Relaxed structures: amorphous Zr36La28Y19Hf17 oxide

A learned potential made each cell by melting and quenching, and DFT then relaxed it at 0 K.

A cell of the glass, with its volume free (Hf6La11O65Y7Zr13), relaxed in r2SCAN+rVV10:
102
Lattice="11.3467 0 0 0 11.3467 0 0 0 11.3467" pbc="T T T"
Y 9.437 7.139 0.042
O 9.224 11.33 0.23
Hf 3.743 4.865 0.495
Zr 7.141 9.886 0.529
O 0.025 5.782 0.58
O 7.34 3.154 0.946
Zr 2.393 0.59 0.99
O 5.441 5.815 0.952
O 8.236 5.723 1.113
O 1.702 10.136 1.112
O 10.165 2.572 1.281
La 5.732 1.673 1.399
O 10.745 8.478 1.439
La 1.507 7.577 1.466
O 8.26 8.486 1.645
O 3.803 3.142 1.735
O 5.653 9.164 1.707
Zr 9.214 0.892 2.041
Y 0.851 3.712 1.955
O 2.483 5.448 2.122
O 7.37 11.304 2.266
Y 8.688 4.032 2.478
O 1.473 1.6 2.554
La 6.58 6.973 2.61
O 3.763 0.411 2.662
O 10.336 10.839 2.92
O 10.673 4.472 3.224
Hf 9.63 8.856 3.168
O 4.346 7.141 3.437
O 6.924 4.881 3.495
O 1.987 8.935 3.496
La 4.247 9.545 3.503
O 8.513 2.039 3.598
Zr 3.594 2.394 3.663
O 5.598 2.204 3.844
Y 1.01 11.091 3.793
Zr 3.047 5.746 4.092
O 2.022 3.692 4.236
O 0.966 6.524 4.238
O 9.366 7.082 4.167
O 8.036 9.247 4.466
La 7.041 0.07 4.871
O 4.407 4.413 4.899
Zr 10.563 5.474 4.922
O 10.925 9.184 4.994
Zr 6.453 3.778 5.067
O 0.259 1.092 5.366
O 3.13 1.496 5.398
O 8.726 4.464 5.449
Hf 1.421 8.232 5.354
O 4.964 10.641 5.526
O 2.126 10.278 5.6
La 9.522 2.196 5.79
O 2.96 6.898 5.825
O 7.051 2.053 6.062
Zr 1.527 2.68 6.097
O 11.268 3.923 6.146
Zr 8.847 8.228 6.137
O 9.149 11.2 6.53
O 10.53 6.759 6.622
Hf 3.498 11.299 6.761
O 6.178 4.429 7.021
Y 0.078 10.781 6.991
O 7.789 6.86 7.163
La 4.058 5.372 7.309
O 1.33 8.758 7.374
O 7.377 9.266 7.363
O 2.599 3.609 7.523
O 1.681 0.957 7.56
O 9.962 9.011 7.737
O 9.03 2.475 7.975
La 8.943 4.995 7.967
O 4.456 1.196 8.177
La 6.569 2.5 8.313
Hf 11.319 7.625 8.339
O 3.652 10.07 8.446
Hf 8.609 10.536 8.423
O 1.653 6.367 8.544
O 4.845 7.202 8.501
O 6.93 0.223 8.68
Zr 6.732 7.883 8.812
O 10.452 11.251 9.058
Y 2.952 8.111 9.221
La 2.424 2.197 9.395
O 0.136 3.599 9.375
O 10.367 6.248 9.49
Zr 5.115 11.083 9.596
O 7.986 3.78 9.784
O 7.528 6.428 9.946
O 0.686 8.518 10.1
O 8.365 9.096 10.086
La 9.911 2.139 10.155
Zr 0.881 5.274 10.166
O 5.733 9.211 10.18
O 5 3.976 10.393
O 3.831 0.78 10.916
O 2.762 6.485 10.946
O 0.911 0.973 10.981
O 6.393 0.257 11.129
Zr 6.869 4.798 11.114
Y 11.163 10.314 11.062
O 2.029 3.844 11.182

A cell of the glass, with its volume free (Hf6La9O62Y7Zr13), relaxed in r2SCAN+rVV10:
97
Lattice="10.9358 0 0 0 10.9358 0 0 0 10.9358" pbc="T T T"
O 1.54 6.294 0.174
La 3.651 7.633 0.481
La 7.431 7.779 0.542
O 1.252 3.508 0.613
Zr 0.568 1.427 0.692
La 3.931 2.655 0.818
Zr 7.781 3.691 0.771
O 10.731 10.401 0.769
Hf 5.748 10.469 0.846
La 0.231 8.165 0.93
O 3.427 10.034 0.872
O 4.185 5.418 1.263
O 7.294 0.392 1.855
O 10.012 1.849 1.925
O 5.754 8.728 1.921
O 9.125 8.234 2.112
O 9.022 4.618 2.211
O 4.709 0.703 2.337
O 2.001 1.281 2.264
O 6.443 3.122 2.269
La 1.923 5.152 2.352
O 2.396 8.003 2.424
O 7.022 6.566 2.671
Zr 2.913 10.277 2.828
La 9.323 10.594 2.945
Y 5.46 5.013 3.079
O 0.152 6.685 3.064
O 3.609 3.495 3.344
Zr 8.968 6.397 3.329
Zr 6.344 1.357 3.376
Y 9.785 3.059 3.742
O 0.886 9.694 3.719
O 0.886 3.916 4.012
Hf 6.142 8.359 3.954
O 4.26 9.384 3.993
Hf 2.126 2.28 4.209
O 8.223 1.622 4.274
O 4.962 6.716 4.344
Hf 1.412 7.807 4.309
O 6.903 10.238 4.277
O 2.64 0.39 4.725
O 0.252 1.554 4.799
O 9.208 5.017 4.837
O 8.048 7.698 4.777
O 6.362 4.138 4.941
O 2.379 6.144 5.032
O 5.292 1.26 5.189
O 9.52 10.128 5.365
O 0.02 7.464 5.727
Y 0.707 10.687 5.839
O 2.466 8.669 6.032
Y 4.135 10.389 5.995
Y 7.783 0.44 6.085
O 2.826 2.807 6.119
Zr 4.985 3.096 6.094
Zr 4.029 6.851 6.12
La 0.43 4.999 6.229
O 5.469 8.456 6.189
Zr 7.889 4.349 6.366
Zr 9.172 8.317 6.381
O 9.574 3.326 6.744
O 6.91 2.504 6.803
O 4.722 5.099 6.822
O 8.988 6.316 7.167
O 7.771 9.326 7.515
O 2.49 0.242 7.696
O 10.66 9.362 7.69
Y 1.513 8.124 7.981
O 8.75 0.94 8.058
O 4.629 2.617 8.053
O 5.08 10.561 8.06
Zr 2.62 2.298 8.235
O 0.869 3.292 8.204
O 1.267 6.027 8.183
O 4.111 7.449 8.172
O 7.429 4.541 8.335
Hf 5.901 8.68 8.255
Zr 9.819 2.617 8.707
La 6.575 1.636 9.08
Zr 8.708 6.043 9.144
O 6.82 7.111 9.13
La 5.239 5.103 9.155
Y 9.436 10.231 9.419
O 3.073 4.01 9.555
O 10.089 4.603 9.616
Zr 3.431 10.518 9.636
O 10.794 1.181 9.685
Hf 1.225 4.777 9.839
O 2.109 8.965 9.859
O 9.518 7.775 10.051
O 2.469 1.336 10.167
O 5.06 9.054 10.178
O 8.483 2.5 10.292
O 7.417 10.11 10.428
O 4.939 0.856 10.515
O 5.931 3.399 10.617
O 7.658 5.499 10.911

A cell of the glass, with its volume free (Hf6La10O62Y6Zr13), relaxed in r2SCAN+rVV10:
97
Lattice="11.1669 0 0 0 11.1669 0 0 0 11.1669" pbc="T T T"
La 8.215 1.396 0.404
Zr 5.03 3.065 0.413
O 4.998 1.008 0.749
O 1.656 5.296 0.746
La 7.823 8.782 0.736
Hf 0.924 8.771 1.035
O 10.118 8.868 1.017
La 2.446 0.789 1.139
O 2.83 7.594 1.21
O 5.439 9.375 1.182
O 3.257 3.031 1.288
O 6.78 3.578 1.263
O 9.696 4.295 1.296
O 7.584 6.26 1.596
O 10.042 1.227 1.786
Y 9.78 6.548 1.975
O 7.583 10.9 1.971
O 1.121 10.255 2.371
O 0.522 7.329 2.492
Zr 5.624 0.164 2.575
Hf 2.078 6.03 2.624
Y 4.208 8.403 2.726
O 3.96 5.268 2.924
Zr 7.592 4.418 3.005
O 8.478 8.323 3.141
O 3.81 10.487 3.081
La 9.869 10.529 3.084
O 1.918 1.84 3.2
O 5.084 1.998 3.308
La 10.675 2.958 3.268
Zr 3.354 3.304 3.445
O 1.458 4.457 3.639
O 8.191 2.649 3.688
O 9.352 5.253 3.687
O 2.764 7.435 4.105
Y 1.89 0.147 4.539
O 6.386 4.525 4.486
O 6.345 10.724 4.514
O 10.795 0.9 4.634
O 5.474 8.22 4.566
Zr 7.513 8.531 4.84
La 6.453 2.198 5.35
La 4.718 5.904 5.342
O 3.795 3.654 5.372
O 0.856 9.57 5.361
O 8.969 9.793 5.488
O 3.705 0.329 5.735
Y 9.72 5.65 5.739
O 10.613 3.563 5.822
O 11.081 7.209 5.843
O 7.859 6.861 5.88
Hf 1.928 7.822 5.907
Zr 5.069 9.986 6.013
O 1.623 1.699 6.372
Hf 10.697 1.636 6.499
O 2.574 6.049 6.46
Zr 10.486 9.17 6.63
O 3.417 8.932 6.789
La 1.805 4.008 6.936
O 6.644 9.108 6.993
O 8.662 1.836 7.08
O 5.646 0.477 7.23
O 6.731 3.541 7.206
Zr 3.492 0.979 7.635
O 5.251 5.98 7.617
O 10.435 10.98 7.563
O 0.949 8.329 7.854
O 9.878 5.215 7.975
Y 7.104 7.151 8.046
O 3.73 2.931 8.126
La 7.895 10.938 8.136
Hf 8.585 3.616 8.156
O 9.404 8.137 8.17
O 1.791 11.152 8.285
O 11.091 2.433 8.449
Hf 5.356 4.204 8.573
O 7.338 5.143 9.003
Zr 10.821 6.882 9.029
Zr 2.31 9.289 9.045
O 1.371 5.439 9.175
O 4.013 10.672 9.189
Zr 0.191 0.619 9.488
O 3.742 8.064 9.836
O 6.082 2.816 9.894
O 9.502 0.232 10.021
O 8.936 3.202 10.03
O 6.602 8.05 9.981
O 6.924 10.678 10.221
O 1.112 7.761 10.318
Zr 5.264 9.554 10.317
O 4.345 4.875 10.371
Zr 2.761 6.274 10.529
La 0.109 3.895 10.654
O 9.796 6.352 10.66
O 1.407 10.262 10.708
O 1.012 1.842 10.856
Y 7.947 4.981 11.044

A cell of the glass, with its volume free (Hf6La11O65Y7Zr13), relaxed in r2SCAN+rVV10:
102
Lattice="11.3192 0 0 0 11.3192 0 0 0 11.3192" pbc="T T T"
O 10.582 9.137 0.003
O 6.122 0.944 0.069
O 7.085 6.823 0.174
O 3.545 2.84 0.332
O 9.685 0.32 0.45
Zr 7.567 0.124 1.123
O 4.088 8.358 1.06
O 0.065 2.769 1.163
O 5.954 4.082 1.234
O 0.124 6.149 1.232
La 9.154 6.914 1.159
O 1.341 0.138 1.337
O 8.957 4.469 1.355
O 3.337 5.447 1.492
O 8.103 2.002 1.711
Zr 11.047 10.155 1.679
La 5.541 6.565 1.824
Y 2.062 7.083 2.124
Y 3.726 3.377 2.435
La 3.415 10.221 2.456
Zr 7.433 3.637 2.646
Y 10.932 4.533 2.56
Hf 0.8 1.63 2.75
O 9.773 8.885 2.744
O 1.219 9.119 2.678
O 6.913 10.572 2.826
O 7.512 7.365 2.872
O 10.395 0.224 2.974
O 2.852 1.35 3.155
O 5.577 2.515 3.325
O 1.478 3.522 3.289
O 6.241 5.137 3.775
O 3.667 8.204 3.775
Zr 7.963 9.064 3.756
O 10.475 2.507 4.002
O 9.11 5 3.962
O 0.978 6.113 3.982
O 3.678 4.365 4.505
O 4.057 10.764 4.636
O 0.923 0.601 4.663
O 7.527 2.934 4.815
La 0.205 8.162 4.788
Zr 10.218 0.543 4.969
Hf 5.486 3.691 5.016
O 6.351 8.589 5.051
Zr 1.729 4.531 5.191
O 8.527 10.667 5.207
La 6.313 0.437 5.328
Zr 2.81 0.987 5.318
O 9.105 7.93 5.279
Hf 9.437 3.618 5.369
La 7.372 6.354 5.457
Hf 4.356 8.887 5.589
O 4.585 2.006 5.858
O 1.995 2.714 6.142
O 11.147 4.336 6.272
O 2.213 8.862 6.332
O 10.95 10.313 6.252
O 9.63 1.824 6.503
O 5.6 4.802 6.776
O 2.523 5.249 6.907
O 0.189 7.223 6.919
O 4.269 7.317 6.896
O 5.24 10.307 6.887
O 8.519 4.43 7.036
Y 9.097 9.291 6.957
O 2.263 0.338 7.216
O 6.833 1.434 7.508
Hf 2.179 7.073 7.587
Hf 1.084 10.14 7.715
La 3.828 3.206 7.792
La 0.309 2.239 7.902
O 7.227 6.969 7.867
Y 10.237 5.555 8.106
Zr 8.196 2.651 8.228
Zr 5.307 6.289 8.312
O 8.048 10.027 8.638
O 10.619 9.267 8.665
O 1.872 8.734 8.968
La 5.755 11.037 9.005
O 0.861 6.096 9.14
O 0.475 0.161 9.243
O 10.157 3.639 9.157
O 9.231 1.226 9.29
O 1.953 3.031 9.281
O 3.426 6.632 9.266
O 4.543 1.738 9.393
O 5.409 8.241 9.489
O 4.893 4.543 9.559
Y 7.562 8.054 9.816
O 9.636 6.945 9.868
Zr 9.63 10.701 9.932
O 7.438 3.148 10.008
Zr 0.2 7.837 10.04
Zr 3.581 8.474 10.422
O 3.693 10.452 10.365
La 2.428 1.057 10.585
La 2.363 4.945 10.67
Zr 5.553 2.956 10.83
O 7.894 9.899 11.137
Y 9.499 2.693 11.286
O 1.837 7.63 11.276

A cell of the glass, with its volume free (Hf7La9O64Y7Zr13), relaxed in r2SCAN+rVV10:
100
Lattice="11.1327 0 0 0 11.1327 0 0 0 11.1327" pbc="T T T"
O 7.698 0.041 0.212
Zr 9.884 0.302 0.593
O 7.838 8.504 0.616
O 5.945 2.583 0.804
O 8.608 2.359 0.97
Zr 4.232 3.892 0.998
O 3.987 6.137 1.045
O 2.125 3.851 1.203
La 3.26 9.792 1.179
O 0.333 1.265 1.35
O 10.639 7.737 1.293
La 1.534 6.267 1.448
Y 6.533 6.792 1.447
O 10.423 4.396 1.823
Zr 6.993 10.058 1.929
O 5.424 8.636 2.067
O 9.231 10.376 2.162
O 3.916 2.565 2.64
O 8.482 6.634 2.637
O 5.515 4.645 2.651
O 2.43 8.205 2.695
La 6.973 2.658 2.807
O 6.189 0.462 2.963
La 1.265 2.424 3.044
Zr 9.643 8.475 3.046
O 2.371 0.026 3.144
Zr 9.72 5.324 3.36
O 2.549 5.323 3.619
O 7.707 9.131 3.58
O 11.057 6.806 3.723
Y 4.284 7.464 3.824
O 11.01 9.615 4.036
Y 4.275 0.753 4.055
Hf 4.053 3.969 4.181
O 6.381 6.909 4.183
Zr 1.865 9.508 4.262
O 8.525 4.086 4.54
O 0.144 4.226 4.451
O 4.068 9.659 4.588
O 2.799 2.613 4.941
O 5.73 2.912 4.853
O 10.997 1.609 5.002
Zr 1.201 5.927 5.131
O 2.434 7.587 5.315
O 4.54 5.568 5.383
O 9.177 8.111 5.374
Zr 7.132 8.342 5.43
Y 6.643 4.993 5.603
Hf 10.045 3.168 5.701
La 9.797 10.594 5.86
O 1.933 10.254 6.114
O 4.32 0.677 6.216
O 7.418 10.247 6.153
O 5.145 8.158 6.337
O 8.695 1.894 6.493
O 10.744 5.875 6.575
La 1.819 1.491 6.771
O 2.247 5.352 6.795
O 7.687 6.536 6.797
Hf 3.945 9.889 6.822
Hf 3.71 6.784 6.892
La 6.433 1.291 6.981
Hf 9.628 7.385 7.339
O 10.695 9 7.302
O 10.795 3.263 7.541
O 5.979 3.991 7.524
O 10.938 0.453 7.818
O 3.063 8.276 8.084
O 5.327 10.415 8.322
O 2.833 11.037 8.277
Hf 9.599 1.748 8.442
O 2.462 2.929 8.444
O 4.692 5.987 8.393
Y 0.833 5.067 8.478
O 7.941 0.643 8.866
Zr 4.278 3.852 8.887
O 8.324 8.027 8.943
La 1.092 9.558 8.95
La 7.022 5.736 9.047
O 5.526 1.988 9.115
O 10.748 6.955 9.176
O 8.266 3.328 9.53
Zr 4.085 0.564 9.716
Y 6.842 9.573 9.715
O 2.695 5.277 9.757
O 10.394 1.797 10.246
Hf 3.9 6.826 10.226
O 5.808 7.528 10.336
O 0.159 4.247 10.352
Zr 7.123 1.865 10.526
O 5.337 4.701 10.464
O 3.674 2.551 10.615
O 10.308 9.799 10.555
Y 1.472 2.396 10.744
Zr 9.554 7.793 10.732
O 2.354 0.18 10.771
O 2.463 8.096 10.865
O 8.547 5.79 11.002
O 5.161 10.615 11.032
Zr 9.539 3.954 11.127

A cell of the glass, with its volume free (Hf6La11O65Y7Zr13), relaxed in r2SCAN+rVV10:
102
Lattice="11.1615 0 0 0 11.1615 0 0 0 11.1615" pbc="T T T"
O 1.621 7.14 0.143
O 1.427 9.855 0.055
La 10.455 3.675 0.233
Zr 3.269 8.781 0.23
Zr 8.779 8.762 0.201
O 10.638 1.145 0.367
O 10.247 7.309 0.433
Zr 7.113 3.127 0.635
La 6.181 6.533 0.634
Hf 3.28 2.974 1.021
O 3.597 0.934 1.185
O 2.935 5.034 1.217
O 5.02 9.207 1.187
Zr 8.958 0.588 1.319
O 7.895 4.983 1.285
O 5.256 3.589 1.377
O 10.321 9.816 1.437
O 6.738 1.156 1.546
O 1.309 2.85 1.482
Hf 0.53 8.298 1.468
O 7.767 9.991 1.656
La 1.248 0.485 1.911
O 8.758 2.554 1.862
O 8.081 7.607 1.983
O 10.635 5.032 2.07
O 2.377 8.759 2.205
Zr 8.979 5.933 2.809
O 5.238 6.938 2.86
Y 4.944 1.008 3.001
Y 6.288 8.873 3.011
Y 1.311 4.604 3.131
O 3.348 2.718 3.178
O 10.871 7.831 3.248
O 9.754 0.402 3.294
La 4.982 4.698 3.525
Y 9.222 9.433 3.509
O 4.735 10.106 3.903
O 7.544 5.155 3.989
O 6.155 2.607 4.143
O 1.66 0.346 4.229
Y 8.113 1.611 4.246
La 3.405 8.118 4.254
O 7.306 10.573 4.348
O 2.857 5.739 4.4
O 0.802 3.091 4.629
O 8.738 7.394 4.647
O 10.857 5.518 4.687
Zr 2.51 2.003 5.017
O 4.421 0.981 5.424
Hf 10.737 7.415 5.354
O 6.134 8.253 5.448
O 1.351 8.361 5.39
O 3.782 3.526 5.587
O 9.965 9.423 5.623
O 9.543 2.25 5.708
Zr 7.22 6.352 5.671
Zr 5.751 10.447 5.843
O 5.517 5.221 5.897
La 11.061 0.298 5.975
Zr 10.559 3.975 6.072
Zr 5.587 2.688 6.171
O 6.905 1.101 6.322
O 8.886 5.131 6.513
Zr 3.274 5.278 6.482
O 3.508 7.26 6.616
O 1.702 1.764 6.905
O 1.396 4.556 6.942
O 3.854 9.715 6.924
Zr 1.901 8.441 7.325
O 10.99 7.45 7.42
O 7.288 6.926 7.71
La 8.737 9.005 7.706
O 4.389 2.246 7.833
O 6.705 3.441 7.781
O 6.566 9.983 7.773
O 9.75 0.011 7.939
O 1.212 10.21 7.96
O 10.498 3.164 8.083
La 5.184 7.996 8.267
La 3.185 0.334 8.372
La 8.1 1.493 8.439
Hf 1.236 3.166 8.508
O 3.955 5.182 8.486
Y 8.1 5.003 8.633
O 2.028 7.209 8.904
Hf 5.128 3.511 9.207
O 1.372 1.481 9.559
O 10.094 8.808 9.618
O 9.768 5.637 9.68
Zr 0.009 6.956 9.663
O 1.036 4.794 9.832
O 4.112 9.82 9.836
Y 11.081 10.909 9.794
O 6.008 1.938 10.178
O 8.48 3.035 10.209
O 3.323 3.476 10.218
O 6.36 4.811 10.175
Hf 2.817 5.633 10.369
O 7.126 8.269 10.363
O 8.522 10.892 10.519
O 4.242 7.124 10.553
La 6.062 10.756 10.938
